Relaxed structures from a DFT study of an O vacancy holding one H in amorphous In-Ga oxide (In:Ga = 1:1)

They can include metastable forms and reference structures, such as a clean host or a free molecule. Learned potentials proposed many of the starting structures, and made any amorphous part.

A periodic cell (Ga36HIn36O107, charge +1), relaxed in r2SCAN:
180
Lattice="13.1634 0 0 0 13.1634 0 0 0 13.1634" pbc="T T T"
In 8.666 6.758 0.117
O 11.762 3.113 0.389
O 11.869 10.732 0.405
In 0.745 10.121 0.454
Ga 8.546 12.198 0.493
Ga 2.14 0.459 0.565
O 7.513 5.121 0.732
O 2.643 9.221 0.739
O 10.288 5.503 0.805
O 10.397 8.113 0.82
O 6.714 12.606 0.76
O 10.15 0.091 1.048
O 1.622 11.986 1.086
O 3.868 0.763 1.241
O 1.135 1.857 1.232
O 6.11 2.699 1.218
O 9.27 2.791 1.362
Ga 5.534 5.454 1.529
In 2.773 7.322 1.665
Ga 5.945 8.597 1.663
In 4.878 12.048 1.686
Ga 4.388 2.466 1.79
O 3.968 4.305 1.814
Ga 10.764 3.798 1.893
O 4.83 7.167 1.926
O 7.62 7.758 1.863
O 9.073 11.121 1.894
Ga 11.104 6.727 2.074
In 11.212 11.627 2.242
In 9.115 9.207 2.444
Ga 9.694 1.127 2.513
O 5.633 10.215 2.513
O 1.821 5.752 2.636
In 7.582 3.382 2.726
O 11.772 5.077 2.792
O 0.431 10.221 2.751
O 12.805 12.803 2.802
O 7.937 1.273 2.908
Ga 1.282 11.916 2.931
In 0.102 1.646 3.051
O 11.149 2.267 3.092
O 6.535 5.25 3.108
O 12.636 7.396 3.12
Ga 2.723 4.181 3.258
O 9.782 7.352 3.333
O 3.133 11.474 3.311
O 3.807 2.379 3.547
Ga 0.222 5.542 3.492
Ga 8.025 6.345 3.469
O 2.452 8.384 3.611
O 0.955 3.528 3.685
O 9.116 4.754 3.702
Ga 0.61 8.722 3.751
O 10.709 10.097 3.778
O 5.495 12.672 3.793
O 10.241 12.983 3.892
O 7.778 9.55 4.117
O 1.696 0.272 4.231
Ga 3.373 9.901 4.18
Ga 6.378 10.841 4.194
In 3.733 0.377 4.555
O 6.509 2.825 4.628
In 7.127 0.717 4.695
O 3.445 4.615 4.904
In 10.975 8.301 4.927
O 4.97 9.878 5.114
In 10.802 1.493 5.151
O 12.816 1.552 5.231
Ga 4.785 3.337 5.151
O 7.66 7.054 5.19
In 9.611 11.41 5.168
O 7.584 11.879 5.215
O 0.614 5.562 5.342
Ga 9.884 4.943 5.423
O 12.999 8.698 5.503
O 8.887 1.771 5.694
Ga 8.08 8.768 5.75
In 0.375 3.474 5.824
O 11.144 3.619 5.928
O 10.939 6.443 5.887
O 2.36 9.976 5.857
Ga 1.033 0.425 6.021
O 4.36 1.752 6.036
In 2.896 6.242 6.126
O 4.976 6.935 6.105
H 2.413 9.049 6.169
O 9.711 9.462 6.279
O 8.355 4.892 6.486
Ga 6.717 5.991 6.452
Ga 5.132 8.671 6.529
O 13.048 12.259 6.524
O 5.602 4.386 6.629
O 6.933 0.955 6.823
In 7.373 3.097 6.779
In 0.37 10.282 6.78
O 2.811 12.731 6.779
O 1.519 2.057 6.909
In 12.797 6.487 6.935
O 10.153 12.786 6.855
O 6.86 9.104 7.064
Ga 8.858 0.836 7.455
In 3.33 1.372 7.781
O 13.068 4.384 7.809
O 4.181 9.139 8.046
O 5.544 11.515 8.012
In 11.141 3.396 8.061
O 2.841 5.151 8.06
In 3.352 11.108 8.065
Ga 6.261 0.011 8.231
O 9.208 2.55 8.2
O 12.002 10.319 8.249
In 11.8 12.546 8.243
O 6.588 6.365 8.303
O 1.514 10.209 8.516
Ga 6.69 10.181 8.583
O 11.79 1.516 8.681
In 5.025 4.995 8.671
O 12.287 7.476 8.661
O 6.769 3.455 8.893
O 7.917 0.275 9.01
O 5.069 1.16 8.963
O 9.449 7.798 9.007
In 10.175 9.757 9
In 1.279 3.65 9.213
O 10.38 4.953 9.216
O 8.315 10.562 9.248
Ga 2.344 6.431 9.409
Ga 10.839 6.701 9.511
O 2.485 2.023 9.553
O 0.273 12.92 9.673
Ga 4.456 8.479 9.791
In 0.186 9.284 9.841
In 8.639 3.733 9.9
O 4.132 6.685 9.909
In 7.671 7.178 9.887
O 6.283 8.875 9.91
O 10.554 11.909 9.909
O 3.318 12.19 9.944
Ga 5.763 2.441 10.126
Ga 12.566 1.268 10.36
O 4.507 3.792 10.351
O 1.29 7.612 10.384
O 1.834 5.109 10.598
In 8.545 12.302 10.565
Ga 1.623 12.214 10.688
O 0.047 2.903 10.834
O 6.343 11.63 10.828
O 11.418 9.443 10.9
O 3.601 9.566 10.905
O 7.888 5.401 11.006
Ga 3.161 1.829 11.242
Ga 4.694 12.299 11.235
O 10.031 3.245 11.363
O 10.957 6.739 11.391
O 6.983 2.839 11.54
O 0.653 10.826 11.456
O 4.896 1.052 11.552
In 11.667 11.558 11.676
O 11.73 0.513 11.811
O 8.147 8.044 11.787
In 7.095 9.839 11.768
O 2.021 0.467 11.886
In 3.521 4.958 11.903
In 11.21 4.763 12.123
Ga 0.95 6.736 12.061
O 8.497 0.54 12.221
O 8.803 10.997 12.231
Ga 6.846 4.537 12.285
Ga 11.383 8.32 12.395
O 2.755 3.085 12.518
O 0.001 5.256 12.648
Ga 3.889 9.721 12.666
In 10.256 1.702 12.751
O 5.295 5.362 12.788
In 0.647 3.252 12.884
O 2.562 6.522 12.908
O 0.006 8.169 12.879
O 4.14 11.567 12.859
In 6.636 1.278 12.966
O 5.628 9.126 13.079

A periodic cell (Ga36HIn36O107, charge +1), relaxed in HSE06:
180
Lattice="13.1634 0 0 0 13.1634 0 0 0 13.1634" pbc="T T T"
In 8.657 6.803 0.141
O 11.735 3.117 0.369
O 11.895 10.775 0.403
In 0.746 10.114 0.46
Ga 8.531 12.207 0.491
Ga 2.134 0.463 0.567
O 7.492 5.175 0.681
O 2.634 9.196 0.705
O 10.268 5.523 0.803
O 10.406 8.118 0.809
O 6.716 12.655 0.784
O 10.13 0.11 1.043
O 1.624 11.985 1.078
O 1.091 1.842 1.205
O 3.852 0.776 1.264
O 6.127 2.684 1.254
O 9.26 2.805 1.382
Ga 5.551 5.454 1.512
In 2.788 7.316 1.665
Ga 5.948 8.612 1.662
In 4.885 12.072 1.687
Ga 4.41 2.464 1.828
O 3.987 4.297 1.843
Ga 10.762 3.8 1.881
O 4.843 7.17 1.907
O 7.628 7.79 1.857
O 9.097 11.12 1.865
Ga 11.103 6.737 2.071
In 11.211 11.643 2.234
Ga 9.696 1.134 2.511
In 9.11 9.228 2.462
O 5.63 10.239 2.494
O 11.787 5.079 2.744
O 1.836 5.76 2.661
O 0.435 10.216 2.732
In 7.585 3.378 2.765
O 12.812 12.801 2.801
Ga 1.284 11.907 2.918
O 7.961 1.299 2.964
In 0.108 1.637 3.049
O 11.161 2.27 3.075
O 6.572 5.25 3.078
O 12.638 7.39 3.111
Ga 2.736 4.194 3.282
O 9.784 7.367 3.326
O 3.126 11.474 3.307
Ga 0.221 5.534 3.477
Ga 8.044 6.344 3.483
O 3.819 2.38 3.573
O 2.443 8.402 3.577
O 0.977 3.504 3.673
O 9.125 4.761 3.726
Ga 0.604 8.723 3.738
O 10.699 10.113 3.764
O 5.479 12.686 3.807
O 10.256 12.999 3.895
O 7.732 9.53 4.091
O 1.698 0.256 4.245
Ga 3.353 9.906 4.178
Ga 6.362 10.843 4.182
In 3.725 0.393 4.557
In 7.122 0.713 4.715
O 6.505 2.825 4.661
O 3.441 4.614 4.938
In 10.971 8.314 4.926
In 10.795 1.539 5.119
O 4.956 9.875 5.097
O 12.804 1.547 5.226
Ga 4.778 3.333 5.188
O 7.671 7.046 5.198
In 9.626 11.43 5.169
O 7.598 11.875 5.165
O 0.546 5.505 5.322
Ga 9.881 4.956 5.448
O 12.979 8.734 5.475
O 8.9 1.75 5.718
Ga 8.065 8.775 5.723
In 0.4 3.446 5.815
O 2.334 9.952 5.841
O 11.132 3.621 5.94
O 10.935 6.458 5.889
Ga 1.02 0.407 6.019
O 4.351 1.739 6.051
O 4.989 6.941 6.122
H 2.386 9.026 6.144
In 2.898 6.263 6.157
O 9.695 9.467 6.218
O 8.345 4.882 6.49
Ga 6.717 5.992 6.463
Ga 5.13 8.682 6.521
O 13.053 12.242 6.553
O 5.605 4.386 6.653
O 6.944 0.951 6.833
In 7.376 3.091 6.791
In 0.366 10.266 6.792
O 2.812 12.713 6.808
O 1.526 2.025 6.886
In 12.798 6.441 6.92
O 10.136 12.74 6.886
O 6.857 9.125 7.043
Ga 8.871 0.825 7.464
In 3.323 1.352 7.785
O 13.083 4.338 7.806
O 4.193 9.163 8.04
O 5.557 11.526 8.028
In 11.152 3.37 8.056
O 2.847 5.156 8.09
In 3.354 11.11 8.082
Ga 6.267 0.022 8.246
O 9.218 2.54 8.208
In 11.789 12.521 8.25
O 6.601 6.365 8.309
O 11.999 10.294 8.266
O 1.517 10.193 8.512
O 12.322 7.42 8.643
Ga 6.71 10.191 8.568
O 11.775 1.487 8.678
In 5.032 5.015 8.677
O 6.783 3.445 8.892
O 7.927 0.258 9.012
O 5.07 1.169 8.966
O 9.48 7.809 9.029
In 10.192 9.766 9.088
In 1.294 3.666 9.228
O 10.389 4.941 9.182
O 8.327 10.562 9.251
Ga 2.362 6.437 9.43
O 2.499 2.041 9.544
Ga 10.859 6.682 9.49
O 0.25 12.896 9.698
Ga 4.476 8.499 9.779
In 0.204 9.277 9.845
In 8.649 3.743 9.879
O 4.142 6.716 9.887
In 7.691 7.189 9.872
O 6.303 8.88 9.889
O 10.56 11.891 9.942
O 3.315 12.185 9.952
Ga 5.756 2.461 10.121
O 4.519 3.823 10.344
Ga 12.554 1.26 10.35
O 1.289 7.606 10.395
O 1.841 5.116 10.609
In 8.539 12.298 10.573
Ga 1.623 12.208 10.692
O 0.061 2.88 10.815
O 6.338 11.629 10.836
O 7.864 5.399 10.946
O 11.449 9.438 10.914
O 3.636 9.575 10.908
Ga 3.149 1.809 11.237
Ga 4.695 12.3 11.242
O 10.007 3.27 11.372
O 10.972 6.729 11.37
O 6.955 2.853 11.547
O 0.664 10.816 11.455
O 4.885 1.052 11.556
In 11.711 11.577 11.679
O 11.706 0.527 11.802
O 8.133 8.038 11.779
In 7.082 9.832 11.754
O 2.025 0.452 11.888
In 3.5 4.927 11.923
In 11.181 4.777 12.143
Ga 0.946 6.723 12.071
O 8.486 0.549 12.215
Ga 6.838 4.572 12.244
O 8.754 11.004 12.232
Ga 11.394 8.293 12.387
O 2.72 3.069 12.496
O 13.15 5.234 12.617
In 10.235 1.712 12.74
Ga 3.897 9.729 12.67
O 5.268 5.329 12.785
In 0.617 3.235 12.863
O 2.541 6.482 12.933
O 0.006 8.158 12.887
O 4.156 11.57 12.872
In 6.635 1.304 12.961
O 5.633 9.135 13.079
